Relaxed surfaces of Ta5Si3 (I4/mcm)

Miller indices refer to the conventional cell with roughly a = 6.5 Å, c = 11.9 Å. A slab's termination, or an adsorbate's site, needn't be the most stable one. Unless it was free, the lattice is the bulk crystal's, which may come from another functional.

A (213) slab (48 Si and 80 Ta atoms), relaxed in RPBE:
128
Lattice="14.7255 0 0 -2.9451 14.902 0 0 0 24.3865" pbc="T T F"
Ta 11.769 14.568 7.626
Si 6.993 0.682 8.132
Si 10.595 0.669 8.149
Si 5.513 8.132 8.142
Si 8.834 4.158 8.211
Si 9.169 8.1 8.174
Si 7.382 11.619 8.202
Si 1.898 1.143 8.441
Ta 4.521 5.749 8.446
Ta 3.067 13.187 8.433
Ta -0.002 3.002 8.529
Ta -1.468 10.572 8.538
Si 12.907 1.142 8.609
Si 0.362 8.511 8.593
Si 11.495 8.576 8.627
Ta 4.457 0.748 8.673
Ta 1.098 5.925 8.68
Ta 2.96 8.21 8.659
Ta -0.473 13.407 8.671
Ta 6.38 3.327 8.815
Ta 10.663 6.011 8.839
Ta 4.913 10.77 8.81
Ta 9.234 13.482 8.776
Ta 11.254 3.192 8.893
Ta 9.814 10.632 8.883
Ta 7.361 6.339 8.971
Ta 5.891 13.785 8.955
Si 13.206 5.05 9.147
Si 11.701 12.511 9.242
Ta 2.894 3.553 9.264
Ta 1.427 10.984 9.257
Ta 8.816 1.808 9.696
Ta 7.353 9.269 9.672
Ta 13.213 7.459 10.321
Ta 14.713 0.017 10.399
Si 2.954 5.916 10.535
Si 1.475 13.368 10.499
Si 4.743 2.367 10.642
Si 3.28 9.824 10.645
Si 1.111 2.385 10.724
Si -0.37 9.836 10.709
Ta 6.4 0.315 10.835
Ta 11.31 0.315 10.845
Ta 8.836 4.719 10.839
Ta 4.928 7.765 10.849
Ta 7.37 12.176 10.834
Ta 13.244 2.626 10.949
Ta 9.821 7.764 10.85
Ta 11.772 10.058 10.964
Ta 5.402 4.937 11.145
Ta 3.942 12.396 11.133
Ta 2.908 0.559 11.236
Ta 0.474 4.975 11.174
Ta 1.442 8.014 11.221
Ta -1 12.425 11.19
Si 10.656 2.804 11.272
Si 7.045 2.857 11.299
Si 5.584 10.304 11.301
Si 9.176 10.256 11.268
Ta 11.771 5.236 11.542
Ta 10.3 12.676 11.568
Si 5.886 14.267 11.619
Si 7.344 6.797 11.657
Ta 2.945 3.486 12.202
Ta 1.472 10.949 12.184
Si 11.799 7.639 12.729
Si 13.257 0.169 12.767
Ta 8.843 1.76 12.818
Ta 7.373 9.199 12.845
Si 13.559 4.132 13.085
Si 9.967 4.179 13.119
Si 8.487 11.631 13.115
Si 12.098 11.578 13.087
Ta 5.417 2.011 13.196
Ta 2.975 6.421 13.165
Ta -0.984 9.499 13.242
Ta 3.944 9.461 13.212
Ta 1.51 13.876 13.15
Ta 0.476 2.04 13.253
Ta 7.371 4.377 13.422
Ta 5.899 11.81 13.438
Ta -0.51 6.671 13.538
Ta 9.322 6.672 13.536
Ta 10.307 9.717 13.548
Ta 7.833 14.121 13.541
Ta 11.773 2.26 13.552
Ta -1.982 14.121 13.551
Si 1.138 4.611 13.742
Si 4.787 4.6 13.678
Si -0.325 12.068 13.744
Si 3.307 12.051 13.663
Si 2.942 1.068 13.888
Si 1.464 8.52 13.851
Ta 4.43 14.419 13.987
Ta 5.93 6.976 14.066
Ta 11.79 5.166 14.714
Ta 10.327 12.628 14.691
Si 7.442 1.924 15.145
Ta 2.991 3.451 15.13
Ta 1.524 10.882 15.123
Si 5.937 9.386 15.24
Ta 13.253 0.651 15.432
Ta 11.783 8.097 15.416
Ta 9.329 3.804 15.503
Ta 8.48 8.425 15.548
Ta 7.889 11.243 15.494
Ta 9.91 0.954 15.611
Ta -0.496 3.665 15.577
Ta -1.963 11.109 15.571
Ta 4.891 1.028 15.716
Ta 1.458 6.225 15.727
Ta 3.319 8.511 15.706
Ta -0.039 13.688 15.713
Ta 5.886 3.863 15.849
Si 4.056 5.925 15.793
Si 7.648 5.86 15.76
Si 6.236 13.294 15.777
Ta -0.103 8.686 15.941
Ta 4.419 11.434 15.857
Si 2.52 13.293 15.945
Ta 1.351 1.248 15.954
Si 11.761 2.816 16.184
Si -1.095 6.303 16.245
Si 9.975 6.335 16.212
Si 10.309 10.277 16.176
Si 8.548 13.766 16.237
Si -2.576 13.753 16.255
Ta 4.429 14.77 16.761

A (213) slab with H added as an adsorbate (1 H, 48 Si and 80 Ta atoms), relaxed in RPBE with the first 65 atoms held:
129
Lattice="14.7255 0 0 -2.9451 14.902 0 0 0 24.3865" pbc="T T F"
Ta 11.769 14.568 6.376
Si 6.993 0.682 6.882
Si 10.595 0.669 6.899
Si 5.513 8.132 6.892
Si 9.169 8.1 6.924
Si 8.834 4.158 6.961
Si 7.382 11.619 6.952
Si 1.898 1.143 7.191
Ta 4.521 5.749 7.196
Ta 3.067 13.187 7.183
Ta -0.002 3.002 7.279
Si 0.362 8.511 7.343
Ta -1.468 10.572 7.288
Ta 4.457 0.748 7.423
Si 12.907 1.142 7.359
Ta 1.098 5.925 7.43
Ta 2.96 8.21 7.409
Si 11.495 8.576 7.377
Ta -0.473 13.407 7.421
Ta 9.234 13.482 7.526
Ta 11.254 3.192 7.643
Ta 6.38 3.327 7.565
Ta 10.663 6.011 7.589
Ta 9.814 10.632 7.633
Ta 4.913 10.77 7.56
Ta 7.361 6.339 7.721
Ta 5.891 13.785 7.705
Si 13.206 5.05 7.897
Ta 2.894 3.553 8.014
Ta 1.427 10.984 8.007
Si 11.701 12.511 7.992
Ta 8.816 1.808 8.446
Ta 7.353 9.269 8.422
Ta 14.713 0.017 9.149
Ta 13.213 7.459 9.071
Si 1.475 13.368 9.249
Si 2.954 5.916 9.285
Si 4.743 2.367 9.392
Si 3.28 9.824 9.395
Si 1.111 2.385 9.474
Si -0.37 9.836 9.459
Ta 6.4 0.315 9.585
Ta 11.31 0.315 9.595
Ta 8.836 4.719 9.589
Ta 4.928 7.765 9.599
Ta 9.821 7.764 9.6
Ta 7.37 12.176 9.584
Ta 13.244 2.626 9.699
Ta 11.772 10.058 9.714
Ta 5.402 4.937 9.895
Ta 0.474 4.975 9.924
Ta -1 12.425 9.94
Ta 3.942 12.396 9.883
Ta 2.908 0.559 9.986
Si 10.656 2.804 10.022
Si 7.045 2.857 10.049
Ta 1.442 8.014 9.971
Si 9.176 10.256 10.018
Si 5.584 10.304 10.051
Ta 11.771 5.236 10.292
Ta 10.3 12.676 10.318
Si 7.344 6.797 10.407
Si 5.886 14.267 10.369
Ta 1.472 10.949 10.934
Ta 2.945 3.486 10.952
Si 13.257 0.167 11.517
Si 11.8 7.637 11.481
Ta 8.843 1.759 11.567
Ta 7.373 9.199 11.594
Si 13.559 4.131 11.834
Si 12.097 11.578 11.837
Ta 5.417 2.012 11.947
Si 9.966 4.177 11.869
Ta 2.97 6.419 11.915
Si 8.487 11.631 11.865
Ta 1.514 13.877 11.901
Ta 0.474 2.037 12.003
Ta -0.984 9.496 11.997
Ta 3.946 9.472 11.962
Ta 7.37 4.378 12.173
Ta 5.899 11.808 12.187
Ta 11.774 2.259 12.301
Ta -0.502 6.671 12.289
Ta 9.32 6.67 12.285
Ta 10.308 9.716 12.296
Ta -1.982 14.12 12.302
Ta 7.833 14.12 12.29
Si 4.786 4.597 12.425
Si 3.307 12.053 12.413
Si 1.136 4.604 12.485
Si -0.328 12.073 12.49
Si 2.944 1.067 12.638
Si 1.472 8.531 12.589
Ta 4.43 14.419 12.738
Ta 5.929 6.974 12.807
Ta 10.328 12.629 13.442
Ta 11.791 5.164 13.463
Si 7.442 1.924 13.895
Ta 2.982 3.454 13.879
Ta 1.514 10.894 13.87
Si 5.938 9.38 13.988
Ta 13.255 0.648 14.182
Ta 11.791 8.1 14.167
Ta 7.889 11.24 14.242
Ta -0.493 3.669 14.324
Ta 9.33 3.803 14.255
Ta 8.484 8.424 14.295
Ta -1.957 11.105 14.319
Ta 9.909 0.952 14.358
Ta 4.892 1.028 14.468
Si 4.062 5.92 14.517
Si 7.647 5.859 14.511
Ta 1.453 6.217 14.487
Ta 3.319 8.537 14.488
Si 6.233 13.288 14.526
Ta -0.036 13.686 14.463
Ta 5.889 3.863 14.596
Ta 4.414 11.42 14.606
Ta 1.356 1.243 14.705
Ta -0.104 8.682 14.685
Si 2.523 13.296 14.688
Si 11.764 2.813 14.934
Si 10.31 10.28 14.924
Si -1.099 6.292 14.996
Si 9.977 6.336 14.958
Si -2.573 13.751 15.007
Si 8.545 13.766 14.984
H 1.667 7.881 15.546
Ta 4.43 14.771 15.511

A (213) slab with H added as an adsorbate (1 H, 48 Si and 80 Ta atoms), relaxed in RPBE with the first 65 atoms held:
129
Lattice="14.7255 0 0 -2.9451 14.902 0 0 0 24.3865" pbc="T T F"
Ta 11.769 14.568 6.376
Si 6.993 0.682 6.882
Si 10.595 0.669 6.899
Si 5.513 8.132 6.892
Si 9.169 8.1 6.924
Si 8.834 4.158 6.961
Si 7.382 11.619 6.952
Si 1.898 1.143 7.191
Ta 4.521 5.749 7.196
Ta 3.067 13.187 7.183
Ta -0.002 3.002 7.279
Si 0.362 8.511 7.343
Ta -1.468 10.572 7.288
Ta 4.457 0.748 7.423
Si 12.907 1.142 7.359
Ta 1.098 5.925 7.43
Ta 2.96 8.21 7.409
Si 11.495 8.576 7.377
Ta -0.473 13.407 7.421
Ta 9.234 13.482 7.526
Ta 11.254 3.192 7.643
Ta 6.38 3.327 7.565
Ta 10.663 6.011 7.589
Ta 9.814 10.632 7.633
Ta 4.913 10.77 7.56
Ta 7.361 6.339 7.721
Ta 5.891 13.785 7.705
Si 13.206 5.05 7.897
Ta 2.894 3.553 8.014
Ta 1.427 10.984 8.007
Si 11.701 12.511 7.992
Ta 8.816 1.808 8.446
Ta 7.353 9.269 8.422
Ta 14.713 0.017 9.149
Ta 13.213 7.459 9.071
Si 1.475 13.368 9.249
Si 2.954 5.916 9.285
Si 4.743 2.367 9.392
Si 3.28 9.824 9.395
Si 1.111 2.385 9.474
Si -0.37 9.836 9.459
Ta 6.4 0.315 9.585
Ta 11.31 0.315 9.595
Ta 8.836 4.719 9.589
Ta 4.928 7.765 9.599
Ta 9.821 7.764 9.6
Ta 7.37 12.176 9.584
Ta 13.244 2.626 9.699
Ta 11.772 10.058 9.714
Ta 5.402 4.937 9.895
Ta 0.474 4.975 9.924
Ta -1 12.425 9.94
Ta 3.942 12.396 9.883
Ta 2.908 0.559 9.986
Si 10.656 2.804 10.022
Si 7.045 2.857 10.049
Ta 1.442 8.014 9.971
Si 9.176 10.256 10.018
Si 5.584 10.304 10.051
Ta 11.771 5.236 10.292
Ta 10.3 12.676 10.318
Si 7.344 6.797 10.407
Si 5.886 14.267 10.369
Ta 1.472 10.949 10.934
Ta 2.945 3.486 10.952
Si 13.259 0.172 11.514
Si 11.798 7.638 11.48
Ta 8.855 1.753 11.576
Ta 7.373 9.201 11.597
Si 13.559 4.132 11.836
Si 12.098 11.579 11.836
Ta 5.409 2.01 11.947
Si 9.971 4.18 11.864
Ta 2.977 6.422 11.917
Si 8.486 11.641 11.864
Ta 1.509 13.877 11.901
Ta 0.475 2.041 12.005
Ta -0.984 9.498 11.995
Ta 3.945 9.465 11.963
Ta 7.372 4.377 12.173
Ta 5.898 11.814 12.176
Ta 11.784 2.268 12.298
Ta -0.511 6.67 12.287
Ta 9.318 6.668 12.289
Ta 10.306 9.717 12.298
Ta -1.982 14.121 12.303
Ta 7.84 14.142 12.289
Si 4.788 4.6 12.426
Si 3.304 12.056 12.413
Si 1.138 4.612 12.493
Si -0.325 12.068 12.494
Si 2.941 1.066 12.639
Si 1.465 8.522 12.602
Ta 4.418 14.421 12.727
Ta 5.926 6.979 12.816
Ta 10.328 12.633 13.438
Ta 11.789 5.167 13.463
Si 7.435 1.928 13.878
Ta 2.992 3.45 13.879
Ta 1.524 10.889 13.873
Si 5.935 9.392 13.989
Ta 13.25 0.653 14.177
Ta 9.331 3.808 14.241
Ta 11.782 8.096 14.166
Ta 7.898 11.243 14.244
Ta -0.498 3.665 14.328
Ta 8.48 8.43 14.294
Ta -1.966 11.113 14.319
Ta 9.861 0.941 14.506
Ta 4.879 1.023 14.47
Si 4.054 5.926 14.541
Si 7.646 5.86 14.513
Ta 1.457 6.227 14.478
Ta 3.322 8.514 14.457
Si 6.25 13.28 14.461
Ta -0.044 13.686 14.462
Ta 5.882 3.865 14.598
Ta 4.415 11.447 14.603
Ta 1.345 1.252 14.705
Ta -0.102 8.689 14.691
Si 2.514 13.302 14.718
Si 11.758 2.817 14.928
Si 10.313 10.279 14.926
Si -1.094 6.303 14.993
Si 9.972 6.339 14.962
Si -2.582 13.757 15.005
Si 8.551 13.757 14.992
Ta 4.512 14.775 15.527
H 9.01 0.788 16.278

A (112) slab (18 Si and 30 Ta atoms), relaxed in RPBE with the first 25 atoms held:
48
Lattice="7.5951 0 0 0 9.3132 0 0 0 25.0836" pbc="T T F"
Si 1.45 1.127 6.176
Si 1.45 3.53 6.176
Si 5.259 0.062 6.456
Ta 3.798 2.328 6.51
Si 5.259 4.594 6.456
Ta 6.68 2.328 6.629
Si 0.765 6.985 7.096
Ta 2.84 5.413 7.456
Ta 2.84 8.557 7.456
Ta 5.614 6.985 7.676
Ta 7.566 4.676 8.041
Ta 7.566 9.294 8.041
Ta 1.906 2.328 8.626
Ta 4.717 0.815 8.96
Ta 4.717 3.841 8.96
Si 6.939 2.328 9.084
Ta 0.938 6.985 9.879
Si 2.37 0 9.984
Si 2.37 4.657 9.984
Si 6.168 5.772 9.984
Si 6.168 8.198 9.984
Ta 3.802 6.985 10.09
Si 5.424 2.328 10.943
Ta 7.593 0.795 11.09
Ta 7.593 3.862 11.09
Ta 2.82 2.328 11.379
Ta 4.724 4.664 11.824
Ta 4.724 9.306 11.824
Ta 6.66 6.985 12.294
Ta 1.893 5.474 12.585
Ta 1.893 8.495 12.585
Si 4.021 6.985 12.767
Ta 5.681 2.328 13.52
Si 7.155 4.665 13.637
Si 7.155 9.305 13.637
Si 3.299 1.108 13.703
Si 3.299 3.548 13.703
Ta 0.971 2.328 13.819
Ta 4.814 5.397 14.676
Ta 4.814 8.573 14.676
Ta 7.579 6.985 14.962
Si 2.664 6.985 15.055
Ta 1.791 0.05 15.478
Ta 1.791 4.607 15.478
Ta 3.989 2.328 15.918
Ta 6.644 0.963 16.004
Ta 6.644 3.693 16.004
Si 1.299 2.328 16.652

A (112) slab (18 Si and 30 Ta atoms), relaxed in RPBE with the first 23 atoms held:
48
Lattice="7.5951 0 0 0 9.3132 0 0 0 25.0836" pbc="T T F"
Si 1.299 2.328 5.947
Ta 6.644 0.961 6.587
Ta 6.644 3.696 6.587
Ta 3.989 2.328 6.676
Ta 1.794 0.048 7.12
Ta 1.794 4.608 7.12
Si 2.661 6.985 7.583
Ta 7.575 6.985 7.627
Ta 4.813 5.402 7.926
Ta 4.813 8.568 7.926
Ta 0.974 2.328 8.778
Si 3.302 1.111 8.894
Si 3.302 3.545 8.894
Si 7.159 4.665 8.949
Si 7.159 9.305 8.949
Ta 5.687 2.328 9.066
Si 4.056 6.985 9.879
Ta 1.888 5.451 10.026
Ta 1.888 8.519 10.026
Ta 6.652 6.985 10.282
Ta 4.74 0 10.76
Ta 4.74 4.657 10.76
Ta 2.828 2.328 11.238
Ta 7.589 0.777 11.501
Ta 7.589 3.88 11.501
Si 5.435 2.328 11.632
Ta 3.796 6.985 12.51
Si 2.343 4.664 12.605
Si 6.181 5.776 12.638
Si 6.181 8.194 12.638
Si 2.343 9.306 12.605
Ta 0.935 6.985 12.787
Si 6.934 2.328 13.504
Ta 4.707 0.816 13.623
Ta 4.707 3.841 13.623
Ta 1.902 2.328 13.963
Ta 7.562 4.675 14.567
Ta 7.562 9.295 14.567
Ta 5.608 6.985 14.934
Ta 2.835 5.412 15.137
Ta 2.835 8.557 15.137
Si 0.761 6.985 15.538
Ta 6.674 2.328 15.961
Si 5.25 0.068 16.133
Ta 3.791 2.328 16.079
Si 5.25 4.589 16.133
Si 1.447 1.128 16.42
Si 1.447 3.529 16.42

A (112) slab with H added as an adsorbate (1 H, 18 Si and 30 Ta atoms), relaxed in RPBE with the first 25 atoms held:
49
Lattice="7.5951 0 0 0 9.3132 0 0 0 25.0836" pbc="T T F"
Si 1.45 1.127 6.176
Si 1.45 3.53 6.176
Si 5.259 0.062 6.456
Ta 3.798 2.328 6.51
Si 5.259 4.594 6.456
Ta 6.68 2.328 6.629
Si 0.765 6.985 7.096
Ta 2.84 5.413 7.456
Ta 2.84 8.557 7.456
Ta 5.614 6.985 7.676
Ta 7.566 4.676 8.041
Ta 7.566 9.294 8.041
Ta 1.906 2.328 8.626
Ta 4.717 0.815 8.96
Ta 4.717 3.841 8.96
Si 6.939 2.328 9.084
Ta 0.938 6.985 9.879
Si 2.37 0 9.984
Si 2.37 4.657 9.984
Si 6.168 5.772 9.984
Si 6.168 8.198 9.984
Ta 3.802 6.985 10.09
Si 5.424 2.328 10.943
Ta 7.593 0.795 11.09
Ta 7.593 3.862 11.09
Ta 2.82 2.328 11.376
Ta 4.723 4.664 11.824
Ta 4.724 9.305 11.825
Ta 6.662 6.979 12.296
Ta 1.889 5.474 12.591
Ta 1.888 8.497 12.588
Si 4.021 6.985 12.766
Ta 5.685 2.328 13.526
Si 7.155 4.663 13.631
Si 7.135 9.305 13.613
Si 3.299 1.115 13.687
Si 3.303 3.549 13.701
Ta 0.971 2.323 13.824
Ta 4.822 5.399 14.674
Ta 4.792 8.588 14.68
Ta 7.586 6.98 14.99
Si 2.674 6.979 15.053
Ta 1.799 0.054 15.487
Ta 1.795 4.605 15.473
Ta 3.975 2.3 15.913
Ta 6.643 0.955 16.008
Ta 6.642 3.687 15.999
H 0.264 8.522 16.391
Si 1.29 2.337 16.663

A (112) slab with H added as an adsorbate (1 H, 18 Si and 30 Ta atoms), relaxed in RPBE with the first 25 atoms held:
49
Lattice="7.5951 0 0 0 9.3132 0 0 0 25.0836" pbc="T T F"
Si 1.45 1.127 6.176
Si 1.45 3.53 6.176
Si 5.259 0.062 6.456
Ta 3.798 2.328 6.51
Si 5.259 4.594 6.456
Ta 6.68 2.328 6.629
Si 0.765 6.985 7.096
Ta 2.84 5.413 7.456
Ta 2.84 8.557 7.456
Ta 5.614 6.985 7.676
Ta 7.566 4.676 8.041
Ta 7.566 9.294 8.041
Ta 1.906 2.328 8.626
Ta 4.717 0.815 8.96
Ta 4.717 3.841 8.96
Si 6.939 2.328 9.084
Ta 0.938 6.985 9.879
Si 2.37 0 9.984
Si 2.37 4.657 9.984
Si 6.168 5.772 9.984
Si 6.168 8.198 9.984
Ta 3.802 6.985 10.09
Si 5.424 2.328 10.943
Ta 7.593 0.795 11.09
Ta 7.593 3.862 11.09
Ta 2.815 2.328 11.377
Ta 4.727 4.663 11.826
Ta 4.727 9.306 11.825
Ta 6.656 6.984 12.297
Ta 1.889 5.472 12.587
Ta 1.89 8.495 12.586
Si 4.016 6.984 12.768
Ta 5.68 2.327 13.526
Si 7.15 4.666 13.631
Si 7.149 9.3 13.629
Si 3.3 1.105 13.695
Si 3.3 3.549 13.695
Ta 0.968 2.327 13.821
Ta 4.805 5.405 14.679
Ta 4.804 8.562 14.677
Ta 7.557 6.983 14.981
Si 2.65 6.982 15.08
Ta 1.789 0.056 15.472
Ta 1.789 4.596 15.474
Ta 3.914 2.325 15.915
Ta 6.648 0.921 16.008
Ta 6.646 3.728 16.008
Si 1.263 2.326 16.662
H 5.6 2.325 17.09
